Relaxed structures: Fd-3m NdMg2(111) on Fm-3m Be2C(111)

1 cell of NdMg2(111) on 4 of Be2C(111), with [01-1] along [10-1]; the film is strained by +0.0% and +0.0% in the plane and +0.0% along its normal. The learned potential PET-MAD placed the film on the substrate, for up to three pairs of terminations. DFT then relaxed up to 6 Å on each side of the interface, with the rest of the substrate held and the rest of the film rigid, and the same atoms of each slab alone.

The interface (64 Be, 32 C, 12 Mg and 6 Nd atoms), relaxed in r2SCAN+rVV10:
114
Lattice="6.1166 0 0 -3.0583 5.2971 0 0 0 48" pbc="T T F"
Be 1.53 0.885 7.409
Be 4.588 0.885 7.409
Be 0 3.534 7.409
Be 3.059 3.534 7.409
C 0.001 1.767 7.882
C 3.06 1.767 7.882
C -1.528 4.415 7.882
C 1.531 4.415 7.882
Be 0.001 0.002 8.503
Be 3.059 0.002 8.503
Be -1.528 2.65 8.503
Be 1.53 2.65 8.503
Be 0.001 1.767 9.758
Be 3.059 1.767 9.758
Be -1.528 4.415 9.758
Be 1.53 4.415 9.758
C 0 0.001 10.394
C 3.058 0.001 10.394
C -1.529 2.649 10.394
C 1.529 2.649 10.394
Be 1.53 0.883 11.003
Be 4.588 0.883 11.003
Be 0 3.532 11.003
Be 3.059 3.532 11.003
Be 0 0 12.245
Be 3.058 0 12.245
Be -1.529 2.649 12.245
Be 1.529 2.649 12.245
C 1.529 0.883 12.87
C 4.587 0.883 12.87
C 0 3.531 12.87
C 3.058 3.531 12.87
Be 0 1.766 13.494
Be 3.058 1.766 13.494
Be -1.529 4.414 13.494
Be 1.529 4.414 13.494
Be 1.529 0.883 14.742
Be 4.587 0.883 14.742
Be 0 3.531 14.742
Be 3.058 3.531 14.742
C 0 1.766 15.367
C 3.058 1.766 15.367
C -1.529 4.414 15.367
C 1.529 4.414 15.367
Be 0 0 15.991
Be 3.058 0 15.991
Be -1.529 2.649 15.991
Be 1.529 2.649 15.991
Be 0 1.766 17.24
Be 3.058 1.766 17.24
Be -1.529 4.414 17.24
Be 1.529 4.414 17.24
C 0 0 17.864
C 3.058 0 17.864
C -1.529 2.649 17.864
C 1.529 2.649 17.864
Be 1.529 0.883 18.488
Be 4.587 0.883 18.488
Be 0 3.531 18.488
Be 3.058 3.531 18.488
Be 0 0 19.737
Be 3.058 0 19.737
Be -1.529 2.649 19.737
Be 1.529 2.649 19.737
C 1.529 0.883 20.361
C 4.587 0.883 20.361
C 0 3.531 20.361
C 3.058 3.531 20.361
Be 0 1.766 20.985
Be 3.058 1.766 20.985
Be -1.529 4.414 20.985
Be 1.529 4.414 20.985
Be 1.526 0.885 22.234
Be 4.591 0.885 22.234
Be 0 3.528 22.234
Be 3.058 3.531 22.235
C 0 1.766 22.861
C 3.058 1.768 22.855
C -1.531 4.413 22.855
C 1.531 4.413 22.855
Be 0 0.007 23.477
Be 3.059 0 23.453
Be -1.523 2.645 23.477
Be 1.523 2.645 23.477
Be 3.058 1.756 24.742
Be -1.521 4.419 24.742
Be 1.521 4.419 24.742
Be 0 1.766 24.801
C 3.059 -0.001 25.322
C 1.531 2.65 25.384
C 4.586 2.65 25.383
C 3.058 5.295 25.384
Be 1.585 0.851 25.926
Be 4.533 0.852 25.926
Be 3.057 3.532 25.866
Be 0 3.594 25.925
Mg 0.006 0.025 27.794
Mg -1.512 2.639 27.796
Mg 1.511 2.631 27.794
Nd 0.012 5.291 29.254
Mg 3.042 3.541 30.105
Nd -0.03 1.784 30.735
Mg 3.039 1.778 32.528
Mg -1.548 4.426 32.528
Mg 1.51 4.426 32.528
Nd -0.019 1.778 34.401
Mg 3.039 0.012 35.026
Nd 3.039 3.543 35.65
Mg 1.514 0.896 37.557
Mg 4.571 0.894 37.551
Mg -0.015 3.542 37.555
Nd 3.042 3.543 39.429
Mg -0.018 1.769 40.176
Nd 3.045 0.001 40.504

The strained slab of Fd-3m NdMg2(111) alone (12 Mg and 6 Nd atoms), relaxed in r2SCAN+rVV10:
18
Lattice="6.1166 0 0 -3.0583 5.2971 0 0 0 26.88" pbc="T T F"
Mg -1.527 2.647 6.963
Mg 1.557 2.643 6.966
Mg -3.04 5.276 6.966
Nd 0.038 5.277 8.88
Mg 3.072 3.528 9.441
Nd -0.013 1.781 9.912
Mg 3.072 1.768 11.941
Mg -1.515 4.416 11.941
Mg 1.543 4.416 11.941
Nd 0.014 1.768 13.814
Mg 3.072 0.002 14.439
Nd 3.072 3.533 15.063
Mg 1.547 0.887 16.971
Mg 4.603 0.884 16.964
Mg 0.018 3.532 16.969
Nd 3.075 3.533 18.842
Mg 0.015 1.759 19.589
Nd 0.019 5.288 19.917

The interface (64 Be, 32 C, 12 Mg and 6 Nd atoms), relaxed in r2SCAN+rVV10:
114
Lattice="6.1166 0 0 -3.0583 5.2971 0 0 0 48" pbc="T T F"
Be 1.53 0.885 7.309
Be 4.588 0.885 7.309
Be 0 3.534 7.309
Be 3.059 3.534 7.309
C 0.001 1.767 7.782
C 3.06 1.767 7.782
C -1.528 4.415 7.782
C 1.531 4.415 7.782
Be 0.001 0.002 8.403
Be 3.059 0.002 8.403
Be -1.528 2.65 8.403
Be 1.53 2.65 8.403
Be 0.001 1.767 9.658
Be 3.059 1.767 9.658
Be -1.528 4.415 9.658
Be 1.53 4.415 9.658
C 0 0.001 10.295
C 3.058 0.001 10.295
C -1.529 2.649 10.295
C 1.529 2.649 10.295
Be 1.53 0.883 10.903
Be 4.588 0.883 10.903
Be 0 3.532 10.903
Be 3.059 3.532 10.903
Be 0 0 12.146
Be 3.058 0 12.146
Be -1.529 2.649 12.146
Be 1.529 2.649 12.146
C 1.529 0.883 12.77
C 4.587 0.883 12.77
C 0 3.531 12.77
C 3.058 3.531 12.77
Be 0 1.766 13.394
Be 3.058 1.766 13.394
Be -1.529 4.414 13.394
Be 1.529 4.414 13.394
Be 1.529 0.883 14.643
Be 4.587 0.883 14.643
Be 0 3.531 14.643
Be 3.058 3.531 14.643
C 0 1.766 15.267
C 3.058 1.766 15.267
C -1.529 4.414 15.267
C 1.529 4.414 15.267
Be 0 0 15.891
Be 3.058 0 15.891
Be -1.529 2.649 15.891
Be 1.529 2.649 15.891
Be 0 1.766 17.14
Be 3.058 1.766 17.14
Be -1.529 4.414 17.14
Be 1.529 4.414 17.14
C 0 0 17.764
C 3.058 0 17.764
C -1.529 2.649 17.764
C 1.529 2.649 17.764
Be 1.529 0.883 18.388
Be 4.587 0.883 18.388
Be 0 3.531 18.388
Be 3.058 3.531 18.388
Be 0 0 19.637
Be 3.058 0 19.637
Be -1.529 2.649 19.637
Be 1.529 2.649 19.637
C 1.529 0.883 20.261
C 4.587 0.883 20.261
C 0 3.531 20.261
C 3.058 3.531 20.261
Be 0 1.766 20.885
Be 3.058 1.766 20.885
Be -1.529 4.414 20.885
Be 1.529 4.414 20.885
Be 1.521 0.888 22.131
Be 4.594 0.888 22.132
Be -0.001 3.523 22.132
Be 3.057 3.532 22.139
C -0.001 1.766 22.762
C 3.057 1.752 22.758
C -1.518 4.422 22.759
C 1.516 4.422 22.761
Be 3.057 0 23.318
Be 1.535 2.654 23.386
Be 4.578 2.654 23.385
Be 3.057 5.289 23.386
Be 3.056 1.663 24.688
Be -0.002 1.766 24.653
Be -1.441 4.467 24.688
Be 1.433 4.47 24.697
C 1.539 2.657 25.262
C 4.568 2.66 25.254
Be 3.051 3.536 25.255
C 3.056 5.285 25.263
C 3.056 0.001 25.395
Be 1.512 0.892 25.944
Be -0.009 3.508 25.95
Be 4.602 0.903 25.951
Nd 3.157 3.465 27.698
Mg 0.032 1.743 28.186
Nd 0.024 5.279 28.655
Mg -1.503 2.629 30.716
Mg 1.56 2.635 30.7
Mg -3.035 5.27 30.699
Nd 0.022 5.279 32.568
Mg 3.075 3.517 33.201
Nd 0.017 1.752 33.825
Mg 3.075 1.752 35.699
Mg -1.513 4.4 35.699
Mg 1.546 4.4 35.699
Nd 0.011 1.748 37.658
Mg 0.018 5.275 38.199
Nd 3.074 3.502 38.849
Mg 4.598 0.849 40.678
Mg 1.555 0.851 40.673
Mg 0.015 3.511 40.676

The strained slab of Fd-3m NdMg2(111) alone (12 Mg and 6 Nd atoms), relaxed in r2SCAN+rVV10:
18
Lattice="6.1166 0 0 -3.0583 5.2971 0 0 0 26.88" pbc="T T F"
Nd 3.012 3.553 7.014
Mg -0.004 1.763 7.318
Nd 0.064 5.254 8.116
Mg -1.515 2.636 9.926
Mg 1.546 2.628 9.92
Mg -3.036 5.286 9.92
Nd -0.004 5.296 11.82
Mg 3.068 3.523 12.445
Nd 0.01 1.758 13.069
Mg 3.068 1.758 14.943
Mg -1.519 4.406 14.943
Mg 1.539 4.406 14.943
Nd 0.004 1.754 16.902
Mg 0.012 5.281 17.443
Nd 3.067 3.508 18.093
Mg 1.549 0.857 19.917
Mg 4.591 0.855 19.922
Mg 0.009 3.518 19.921
